Relaxed point defects in In3GaO6 (Ia-3)

Each is one defect in a periodic cell, named by the atoms that it adds and removes. Nearby atoms may have rearranged, and its site needn't be the most stable one. Unless it was free, the lattice is the bulk crystal's, which may come from another functional.

One interstitial F atom (FGa8In24O48, charge -1), loosely relaxed in r2SCAN:
81
Lattice="0 0 -9.9355 0 9.9355 0 9.9355 0 0" pbc="T T T"
In 7.455 2.119 -9.934
In 2.452 2.857 -9.896
O 3.72 1.247 -9.215
O 6.269 3.68 -9.107
O 1.313 6.271 -9.087
O 8.612 8.658 -9.088
O 9.09 1.317 -8.651
O 0.725 3.721 -8.694
O 3.693 4.213 -8.716
O 5.823 6.298 -8.683
O 4.108 8.606 -8.677
O 6.269 0.854 -8.626
O 8.622 5.86 -8.621
O 1.289 9.091 -8.624
In 4.898 2.489 -7.856
In 0.007 7.455 -7.822
In 2.856 0.045 -7.488
F 2.467 2.466 -7.475
In 2.085 4.9 -7.453
In 7.069 4.946 -7.487
In 7.81 9.932 -7.452
In 0.044 2.454 -7.085
In 4.936 7.423 -7.116
O 5.789 3.625 -6.289
O 8.611 4.09 -6.313
O 3.653 5.788 -6.315
O 0.836 6.272 -6.261
O 9.054 8.58 -6.255
O 6.256 9.018 -6.318
O 1.247 0.727 -6.22
O 4.214 1.223 -6.247
O 6.266 6.219 -5.851
O 3.629 8.61 -5.852
O 8.608 1.264 -5.831
O 1.226 3.694 -5.729
In 2.49 2.085 -5.043
In 7.424 2.825 -5.005
Ga 4.94 4.939 -5
Ga 9.893 4.95 -4.964
In 2.455 7.069 -4.994
In 7.443 7.776 -4.995
Ga 4.978 9.89 -4.991
Ga 9.928 9.9 -4.951
O 3.626 3.652 -4.152
O 6.297 1.258 -4.119
O 8.59 6.232 -4.106
O 1.32 8.622 -4.081
O 3.68 0.834 -3.67
O 0.855 1.316 -3.671
O 9.02 3.624 -3.685
O 6.22 4.089 -3.674
O 4.089 6.266 -3.721
O 5.836 8.588 -3.708
O 8.646 9.044 -3.651
O 1.259 5.823 -3.644
In 4.946 2.454 -2.872
In 9.933 7.435 -2.839
In 2.119 0.008 -2.486
In 2.825 4.936 -2.517
In 7.776 4.946 -2.499
In 7.102 9.933 -2.507
In 4.945 7.443 -2.164
In 9.931 2.489 -2.13
O 6.232 5.834 -1.352
O 3.685 9.056 -1.36
O 8.658 0.853 -1.329
O 5.86 1.32 -1.318
O 4.089 3.629 -1.331
O 1.262 4.111 -1.334
O 9.043 6.29 -1.295
O 0.853 8.613 -1.282
O 1.316 1.291 -0.85
O 8.579 3.685 -0.886
O 3.623 6.256 -0.921
O 6.289 8.646 -0.898
Ga 0.003 0.002 -0.003
Ga 4.949 4.978 -0.05
Ga 9.899 4.99 -0.014
In 7.434 7.102 -0.009
In 2.488 7.81 -0.009
Ga 4.988 9.928 -0.04

One interstitial F atom (FGa8In24O48, charge +1), loosely relaxed in r2SCAN:
81
Lattice="0 0 -9.9355 0 9.9355 0 9.9355 0 0" pbc="T T T"
In 2.494 2.85 -9.915
Ga 4.961 4.966 -9.932
Ga 9.929 4.998 -9.898
In 7.436 7.077 -9.933
In 2.495 7.793 -9.928
O 3.634 1.269 -9.078
O 6.28 3.678 -9.077
O 1.336 6.239 -9.064
O 8.621 8.642 -9.118
O 9.061 1.305 -8.68
O 5.831 6.276 -8.65
O 4.106 8.596 -8.66
O 6.226 0.845 -8.646
O 0.854 3.63 -8.637
O 3.685 4.104 -8.599
O 8.647 5.822 -8.597
O 1.272 9.064 -8.611
In 0.003 7.411 -7.855
In 4.981 2.48 -7.841
In 2.845 9.907 -7.468
In 7.75 9.882 -7.529
In 7.093 4.942 -7.446
In 2.118 4.963 -7.439
In 9.915 2.457 -7.099
In 4.944 7.418 -7.1
O 4.16 1.271 -6.298
O 5.826 3.616 -6.25
O 8.659 4.079 -6.26
O 3.674 5.818 -6.281
O 8.982 8.491 -6.34
O 6.23 9.03 -6.308
O 1.284 0.832 -6.234
O 0.86 6.295 -6.234
O 8.544 1.205 -5.932
O 1.322 3.662 -5.835
O 6.274 6.212 -5.836
O 3.627 8.644 -5.828
Ga 9.87 9.695 -5.199
In 2.662 2.195 -5.131
In 7.458 2.823 -4.963
Ga 4.979 4.968 -4.965
In 2.483 7.097 -4.958
In 7.391 7.757 -4.964
Ga 4.987 9.903 -4.981
Ga 0.001 4.967 -4.945
O 6.29 1.269 -4.117
F 9.888 1.442 -4.079
O 3.679 3.712 -4.112
O 8.609 6.245 -4.107
O 1.291 8.749 -4.119
O 3.686 0.878 -3.668
O 4.103 6.302 -3.681
O 5.814 8.607 -3.688
O 8.632 9.031 -3.712
O 9.083 3.67 -3.611
O 6.264 4.099 -3.646
O 1.285 5.864 -3.631
O 1.31 1.748 -3.464
In 4.986 2.491 -2.838
In 9.915 7.461 -2.839
In 2.845 4.975 -2.48
In 7.797 4.99 -2.478
In 7.104 9.929 -2.506
In 2.193 9.903 -2.447
In 4.98 7.435 -2.119
In 9.903 2.616 -1.926
O 8.672 0.892 -1.363
O 5.834 1.311 -1.298
O 4.094 3.638 -1.284
O 1.29 4.168 -1.259
O 6.238 5.82 -1.321
O 9.069 6.31 -1.271
O 0.887 8.616 -1.299
O 3.713 9.056 -1.313
O 1.32 1.281 -0.855
O 3.648 6.245 -0.857
O 6.308 8.651 -0.877
O 8.56 3.748 -0.776
In 7.426 2.116 -0.006
Ga 4.972 9.923 -0.01
Ga 9.934 9.927 -0.012

One interstitial F atom (FGa8In24O48, atomic moments summing to 0.9 μB), loosely relaxed in r2SCAN:
81
Lattice="0 0 -9.9355 0 9.9355 0 9.9355 0 0" pbc="T T T"
Ga 9.905 5.002 -9.884
O 3.606 1.287 -9.118
O 6.282 3.68 -9.092
O 8.59 8.648 -9.104
O 1.32 6.269 -9.033
O 6.213 0.854 -8.652
O 9.035 1.31 -8.675
O 5.822 6.277 -8.677
O 4.08 8.608 -8.686
O 0.849 3.62 -8.613
O 3.677 4.118 -8.625
O 8.634 5.838 -8.607
O 1.244 9.093 -8.625
In 4.944 2.486 -7.85
In 9.93 7.439 -7.829
In 7.087 4.931 -7.476
In 2.815 9.931 -7.482
In 7.748 9.912 -7.501
In 2.111 4.94 -7.439
In 9.911 2.444 -7.091
In 4.924 7.416 -7.14
O 4.088 1.299 -6.316
O 5.837 3.611 -6.278
O 8.64 4.07 -6.289
O 3.677 5.804 -6.302
O 8.99 8.53 -6.304
O 6.214 9.025 -6.328
O 1.253 0.814 -6.209
O 0.845 6.271 -6.242
O 8.567 1.217 -5.873
O 6.272 6.212 -5.868
O 3.605 8.61 -5.89
O 1.302 3.638 -5.804
Ga 9.838 9.767 -5.08
In 2.514 2.106 -4.996
In 7.437 2.801 -4.969
Ga 9.92 4.943 -4.971
Ga 5.001 4.963 -4.998
In 2.477 7.071 -4.965
In 7.395 7.744 -4.976
Ga 4.952 9.876 -5.028
O 3.734 3.664 -4.219
O 6.255 1.248 -4.138
O 8.6 6.208 -4.116
O 1.298 8.669 -4.112
O 3.675 0.713 -3.771
F 0.429 1.13 -3.707
O 9.083 3.604 -3.68
O 6.26 4.078 -3.656
O 1.27 5.806 -3.651
O 4.091 6.246 -3.703
O 5.806 8.569 -3.716
O 8.604 8.992 -3.684
In 4.9 2.433 -2.866
O 2.219 2.548 -2.788
In 9.927 7.429 -2.845
In 2.14 0.044 -2.477
In 2.816 4.882 -2.512
In 7.792 4.956 -2.484
In 7.073 9.922 -2.522
In 0.036 2.611 -2.064
In 4.931 7.435 -2.147
O 8.632 0.89 -1.372
O 5.794 1.303 -1.317
O 4.165 3.683 -1.284
O 6.238 5.843 -1.347
O 9.041 6.314 -1.282
O 0.843 8.643 -1.309
O 3.666 9.079 -1.339
O 1.246 4.27 -1.182
O 1.267 1.291 -0.862
O 3.616 6.26 -0.886
O 6.267 8.652 -0.892
O 8.584 3.715 -0.837
In 7.418 2.122 -0.041
In 2.492 2.884 -0.048
Ga 4.957 4.981 -0.029
In 7.422 7.095 -0.023
In 2.456 7.808 -0.023
Ga 4.941 9.928 -0.028
Ga 9.877 9.934 -0.03
